Relaxed structures: amorphous Al57Si43 oxide

A learned potential made each cell by melting and quenching, and set its density. DFT then relaxed only the atoms.

A cell of the glass (Al16O50Si13), relaxed in r2SCAN:
79
Lattice="10.1193 0 0 0 10.1193 0 0 0 10.1193" pbc="T T T"
O 4.365 5.67 0.183
Si 7.156 1.802 0.332
O 6.097 3.097 0.378
O 8.711 2.072 0.614
Si 3.88 7.221 0.836
O 8.194 8.417 0.756
Al 0.231 1.974 1.049
O 5.039 8.382 0.953
O 6.497 0.576 1.168
Al 5.412 4.567 1.231
O 1.252 5.746 1.363
Si 5.793 9.441 1.927
O 6.252 5.851 2.061
O 3.39 6.911 2.348
Al 8.513 8.312 2.462
O 4.902 3.558 2.561
O 0.435 1.788 2.69
Si 1.992 6.12 2.751
O 8.687 6.596 2.867
O 6.794 8.764 3.097
O 9.613 9.469 3.1
O 4.799 10.007 3.113
Si 7.367 5.777 3.2
O 2.114 10.04 3.329
O 2.528 4.769 3.511
Si 0.604 0.424 3.569
O 7.302 4.171 3.642
Si 5.82 3.517 3.849
O 1.153 6.971 3.816
Al 3.458 0.722 4.013
O 6.003 2.025 4.441
O 3.235 2.393 4.449
Al 5.589 9.204 4.645
Si 3.139 3.951 4.736
O 7.053 6.396 4.729
O 4.894 4.48 4.973
O 0.51 0.78 5.153
Al 0.769 7.294 5.446
O 4.929 7.653 5.424
O 4.194 0.014 5.471
O 9.23 8.119 5.837
O 6.918 10.052 5.811
Si 6.495 1.575 5.924
Al 5.614 5.992 5.862
Al 8.43 6.502 5.966
O 2.428 4.317 6.113
O 10.061 5.791 6.191
O 7.684 2.525 6.32
O 2.215 7.711 6.288
Al 0.683 1.409 6.718
Si 3.757 7.72 6.693
Al 8.44 9.426 6.866
O 5.248 1.769 6.993
O 7.109 5.854 6.969
Al 1.012 4.63 7.102
O 4.282 6.206 7.21
Al 4.028 0.403 7.258
O 0.227 3.03 7.286
O 9.331 0.723 7.494
O 2.306 1.208 7.527
O 4.161 8.857 7.718
Al 8.583 2.459 7.814
O 7.92 8.452 8.187
O 5.662 4.358 8.348
Si 7.138 5.092 8.447
O 1.876 5.361 8.534
O 8.325 4.049 8.55
Al 3.746 5.116 8.594
Al 5.364 2.561 8.692
O 7.057 1.667 8.82
O 3.527 3.344 8.824
Si 2.746 1.912 9.002
O 4.164 1.09 9.119
O 9.859 7.043 9.316
O 7.304 6.282 9.517
Si 8.35 7.592 9.502
Al 1.268 6.461 9.866
O 1.519 1.92 10.027
O 2.669 7.556 9.967

A cell of the glass (Al18O53Si13), relaxed in r2SCAN:
84
Lattice="10.3012 0 0 0 10.3012 0 0 0 10.3012" pbc="T T T"
O 0.397 1.335 0.125
Si 7.811 4.238 0.274
O 5.504 6.196 0.292
O 9.155 3.264 0.434
Si 4.256 5.256 0.54
O 2.786 5.97 0.54
O 3.337 2.047 0.73
O 7.198 8.184 0.811
Si 8.556 9.168 1.133
O 8.061 0.459 1.24
Al 1.797 1.136 1.182
Al 9.448 1.818 1.473
O 7 3.881 1.603
O 4.66 8.357 1.718
O 2.22 9.936 1.792
O 4.557 4.42 1.966
Si 6.122 7.895 2.106
O 0.876 2.326 2.231
Al 4.209 2.723 2.2
O 9.281 8.929 2.532
Al 3.269 8.854 2.569
O 5.401 1.524 2.738
Al 7.102 0.832 2.855
O 6.356 6.554 2.943
Al 6.478 4.804 2.991
O 8.581 1.897 3.083
O 1.965 4.79 3.146
O 6.706 9.159 3.06
Si 1.59 3.231 3.437
O 0.1 6.582 3.426
O 3.051 2.478 3.496
O 2.632 7.516 3.593
Si 1.584 6.209 3.869
O 7.963 4.479 4.026
Al 9.819 8.101 3.962
O 3.804 9.701 4.166
Al 4.802 0.847 4.337
Al 9.075 3.129 4.252
O 0.47 3.183 4.573
O 5.648 3.924 4.621
O 6.581 0.578 4.694
Al 7.052 9.183 4.809
O 0.809 8.849 4.918
O 8.493 8.204 5.196
Al 2.629 8.706 5.183
O 1.683 6.143 5.468
Al 7.219 4.267 5.671
O 4.238 1.815 5.788
O 8.366 2.874 5.872
Si 4.718 3.416 5.882
O 6.266 8.36 6.134
O 9.514 0.544 6.255
O 3.652 4.46 6.314
O 3.724 7.658 6.357
Al 0.486 9.702 6.445
O 2.212 10.122 6.396
O 7.378 5.709 6.502
Al 2.901 5.992 6.656
Al 7.728 7.334 6.662
Si 8.909 1.805 7.016
O 5.968 3.321 6.981
Al 3.428 0.78 7.16
Si 5 8.356 7.224
O 4.62 9.878 7.504
O 7.548 1.4 7.845
O 0.277 8.626 7.763
O 9.935 2.565 7.948
Si 6.491 2.504 8.345
O 2.482 6.104 8.273
O 2.878 1.91 8.385
O 5.676 7.507 8.383
O 8.305 7.536 8.359
Si 9.827 7.913 8.967
O 5.283 1.816 9.155
O 7.141 3.64 9.222
Si 3.847 2.518 9.509
Al 0.177 2.89 9.518
Si 1.699 5.741 9.604
Al 6.839 6.913 9.632
O 4.16 4.083 9.669
O 1.253 4.195 9.692
O 0.399 6.737 9.655
O 8.061 5.764 10.244
O 9.481 8.969 10.158

A cell of the glass (Al16O48Si12), relaxed in r2SCAN:
76
Lattice="9.9716 0 0 0 9.9716 0 0 0 9.9716" pbc="T T T"
O 7.811 0.526 0.293
O 0.243 8.857 0.506
Al 5.997 0.774 0.824
O 3.075 3.235 0.763
O 4.983 9.297 0.798
O 4.974 6.103 1
O 7.675 7.773 0.967
O 7.908 5.207 1.249
Si 3.438 9.319 1.27
Al 8.765 9.253 1.373
O 2.825 8.023 1.954
Si 7.69 6.5 2.116
O 3.162 0.606 2.194
O 6.196 1.506 2.333
Si 2.949 3.704 2.274
O 2.699 5.299 2.377
Al 4.739 5.577 2.584
O 4.574 3.778 2.877
O 8.931 9.824 3.005
O 8.896 6.896 3.109
O 6.408 6.325 3.167
Al 2.513 6.858 3.204
O 2.172 2.783 3.315
Al 5.429 2.341 3.564
Al 2.587 1.139 3.717
O 4.102 6.507 4.011
O 9.931 4.674 4.18
Si 9.77 6.255 4.34
O 1.198 7.04 4.312
O 1.228 0.325 4.372
Si 9.599 0.295 4.408
O 4.356 1.084 4.58
Al 5.639 6.898 4.736
O 6.283 3.161 4.874
O 9.012 1.783 4.955
O 5.588 8.56 5.14
Al 0.016 3.308 5.24
Si 5.143 0.046 5.665
O 9.131 9.258 5.677
O 8.948 6.6 5.78
O 6.231 5.592 5.945
O 6.641 0.707 5.986
O 1.518 2.826 5.967
O 3.954 3.945 6.051
Si 5.558 4.029 6.118
Al 7.549 2.392 6.277
O 8.688 3.827 6.381
Al 8.003 5.401 6.755
Si 2.645 3.406 6.918
Al 7.905 9.767 6.86
Al 9.824 7.99 6.99
O 4.332 9.906 7.039
O 6.335 3.277 7.283
O 0.77 6.71 7.641
O 8.273 1.295 7.717
O 0.759 9.294 7.815
O 2.075 4.541 7.852
O 8.079 8.353 7.866
O 3.222 2.299 8.018
Al 3.854 0.678 8.501
O 8.002 5.773 8.496
Si 1.555 5.821 8.705
O 5.56 7.186 8.732
O 4.72 4.654 8.838
Al 7.243 7.306 9.079
O 2.93 6.549 9.245
Si 8.718 1.607 9.285
Si 0.966 9.714 9.33
Al 4.144 3.15 9.396
Si 4.516 6.147 9.432
O 0.31 1.241 9.503
O 5.059 1.592 9.506
O 8.444 3.111 9.604
O 2.66 9.791 9.661
Al 8.834 4.775 9.808
O 0.517 5.289 9.821

A cell of the glass (Al16O48Si12), relaxed in r2SCAN:
76
Lattice="9.9716 0 0 0 9.9716 0 0 0 9.9716" pbc="T T T"
O 5.1 7.714 0.035
Si 2.904 0.077 0.15
O 4.335 3.274 0.169
O 7.634 7.789 0.205
Al 9.313 7.471 0.384
O 2.512 8.454 0.519
O 1.539 0.919 0.563
O 6.803 4.135 0.574
Si 9.933 0.565 0.764
O 1.834 6.173 0.996
O 4.157 0.409 1.058
Al 0.79 4.778 1.087
Si 6.306 7.701 1.052
O 9.767 8.998 1.108
O 9.231 5.788 1.174
Si 5.491 3.48 1.272
Al 7.673 5.141 1.672
O 6.178 1.999 1.943
O 9.351 1.548 2.135
O 6.534 6.454 2.121
Al 2.461 7.394 2.122
O 1.079 3.575 2.314
Al 5.192 0.523 2.368
O 6.332 8.933 2.451
O 5.027 4.315 2.565
Al 7.717 2.276 2.913
O 3.916 7.004 2.907
O 7.882 4.042 3.049
Si 0.566 2.348 3.197
O 1.209 7.675 3.299
Al 5.059 5.854 3.45
O 1.577 1.138 3.647
O 4.237 0.505 3.778
O 8.64 8.127 3.777
Si 7.045 8.268 3.888
Si 0.041 7.32 4.31
O 7.196 1.55 4.376
O 9.621 2.848 4.425
O 9.54 5.799 4.442
Si 2.948 1.013 4.559
O 6.224 7.017 4.574
Al 8.66 4.34 4.685
O 3.105 2.491 5.123
O 4.671 4.943 5.179
O 6.819 9.216 5.25
Si 6.908 0.853 5.788
O 7.281 4.431 5.825
O 0.62 7.698 5.869
O 2.868 9.932 5.89
Al 3.628 3.736 6.078
Si 5.862 4.878 6.385
Al 6.525 7.714 6.437
O 5.48 1.172 6.453
Al 1.688 8.873 6.782
O 8.078 0.956 6.903
O 8.111 7.358 6.919
O 0.163 5.076 7.093
Al 4.297 0.114 7.172
O 5.721 6.26 7.23
Al 9.652 6.755 7.222
O 4.959 3.846 7.336
O 5.24 8.607 7.326
O 0.151 2.495 7.484
O 2.5 3.819 7.489
O 0.473 9.852 7.494
Si 9.433 1.067 7.815
O 2.729 7.856 7.815
Si 0.85 3.877 7.906
Al 4.536 7.273 8.331
O 3.323 0.397 8.588
Al 3.82 4.172 8.77
O 3.539 5.88 8.946
O 0.331 7.148 8.884
Al 2.11 7.021 9.35
O 9.081 1.043 9.432
O 0.936 4.068 9.488

A cell of the glass (Al16O50Si13), relaxed in r2SCAN:
79
Lattice="10.1193 0 0 0 10.1193 0 0 0 10.1193" pbc="T T T"
Al 9.431 0.831 0.154
Al 2.598 0.862 0.163
Al 6.015 0.949 0.266
O 6.432 6.854 0.493
O 4.533 3.787 0.577
O 4.193 0.946 0.931
O 3.645 7.887 0.851
O 1.061 0.986 1.069
O 2.33 3.489 1.882
O 8.97 0.51 2.037
O 6.388 0.652 2.076
Si 3.931 3.705 2.066
Si 6.748 7.03 2.101
O 7.654 8.386 2.201
Si 3.881 7.967 2.412
O 9.833 3.848 2.531
O 1.039 8.828 2.47
Al 0.545 0.366 2.73
Al 4.684 0.701 2.733
O 7.493 5.773 2.722
Si 7.652 9.912 2.709
O 5.325 7.362 2.826
O 4.521 2.476 2.992
Si 1.165 3.424 2.994
O 4.26 4.912 3.037
O 3.734 9.421 3.05
O 2.707 6.982 3.196
Al 8.99 5.176 3.33
O 0.025 6.477 3.317
Si 1.13 7.587 3.435
O 1.194 1.922 3.692
O 1.683 4.458 4.235
Al 3.161 5.534 4.199
O 7.531 9.919 4.314
O 7.019 3.179 4.499
O 0.093 10.08 4.538
O 5.263 0.865 4.626
Al 5.402 2.646 4.571
O 1.33 7.907 5.042
O 9.115 4.539 5.091
Al 0.651 1.566 5.451
Si 6.368 10.078 5.474
O 9.132 2.007 5.594
Si 8.142 3.251 5.644
Si 0.586 9.123 5.74
O 4.568 3.439 5.809
Al 0.689 4.531 5.778
O 5.796 8.621 5.822
O 3.456 5.763 5.865
O 1.398 0.226 6.549
O 1.251 2.981 6.503
Si 4.557 4.827 6.615
O 5.882 5.737 6.663
O 6.82 0.725 6.813
O 0.708 5.797 6.862
Al 5.844 7.405 7.002
O 9.849 8.701 7.067
O 7.622 3.348 7.179
Al 7.121 1.931 8.054
O 4.162 4.376 8.151
O 7.188 7.8 8.223
Al 1.288 2.868 8.306
Al 0.761 9.926 8.262
Si 0.789 5.858 8.476
O 4.758 7.668 8.508
Al 8.947 7.998 8.495
O 0.305 1.474 8.762
O 2.026 6.818 8.84
O 5.519 2.134 8.978
O 0.972 4.357 9.042
O 9.54 6.51 9.023
O 2.853 2.306 9.131
O 2.345 9.608 9.126
Si 4.27 3.183 9.207
Al 3.123 7.976 9.336
O 9.578 9.354 9.444
Si 6.087 7.942 9.484
O 7.762 1.414 9.705
O 6.058 9.431 9.927

A cell of the glass (Al18O51Si12), relaxed in r2SCAN:
81
Lattice="10.1588 0 0 0 10.1588 0 0 0 10.1588" pbc="T T T"
Si 7.613 10.055 0.025
O 9.199 9.654 0.242
O 3.733 1.393 0.276
Al 4.687 2.865 0.377
Si 2.306 4.669 0.373
O 8.885 3.629 0.637
Si 7.421 4.267 0.676
O 3.779 4.244 0.838
O 1.446 10.019 0.769
O 5.006 7.225 0.925
O 6.362 3.076 1.122
O 7.135 0.491 1.437
Al 3.051 0.311 1.59
O 1.606 5.401 1.622
O 7.263 5.441 1.73
Al 10.123 9.862 1.748
Al 6.581 1.799 2.416
Si 4.502 7.62 2.42
O 3.761 9.034 2.457
O 4.905 1.769 2.776
O 10.064 8.484 2.808
O 9.695 1.022 2.879
O 2.39 1.512 2.922
O 3.793 6.286 3.113
Al 2.224 5.09 3.19
Al 6.989 6.015 3.29
O 5.966 7.556 3.395
Al 0.843 2.009 3.582
O 0.735 3.809 3.591
O 8.652 6.466 3.795
O 7.553 2.182 3.906
Al 3.751 2.224 3.981
O 3.388 4.017 4.121
Si 9.207 8.042 4.054
Al 9.948 5.13 4.304
O 6.198 4.816 4.38
O 1.294 6.187 4.387
O 8.055 9.211 4.365
Al 8.779 0.895 4.588
Al 4.471 5.369 4.55
Al 6.396 8.609 4.887
O 0.463 1.141 5.171
Al 6.836 3.216 5.234
O 5.442 9.965 5.176
O 3.181 1.183 5.509
O 5.26 2.41 5.467
O 9.035 4.391 5.535
O 9.905 7.838 5.486
Si 1.316 7.376 5.623
O 4.115 6.6 5.73
O 2.077 8.77 5.666
Si 4.75 0.946 6.061
Al 1.723 0.259 6.229
O 8.113 1.264 6.226
O 6.517 7.439 6.161
O 1.429 6.404 6.896
Si 5.234 6.762 6.899
O 7.189 3.632 7.02
Al 8.914 4.168 7.213
O 5.339 5.199 7.301
O 4.775 0.659 7.61
Si 8.712 1.156 7.728
O 9.834 0.036 7.823
O 2.073 0.196 8.067
O 9.422 2.675 8.091
Si 6.084 4.106 8.179
O 4.955 7.458 8.316
O 9.924 5.12 8.424
Si 1.002 6.354 8.453
O 5.125 3.057 8.843
Al 3.628 0.45 8.886
O 7.622 0.957 8.928
O 0.613 7.791 8.989
Al 0.693 9.541 9.165
O 7.062 4.764 9.313
O 2.229 5.697 9.261
Al 10.038 3.593 9.538
Si 5.158 8.169 9.749
O 6.662 8.805 9.787
O 3.948 9.198 9.845
O 1.469 3.357 10.047
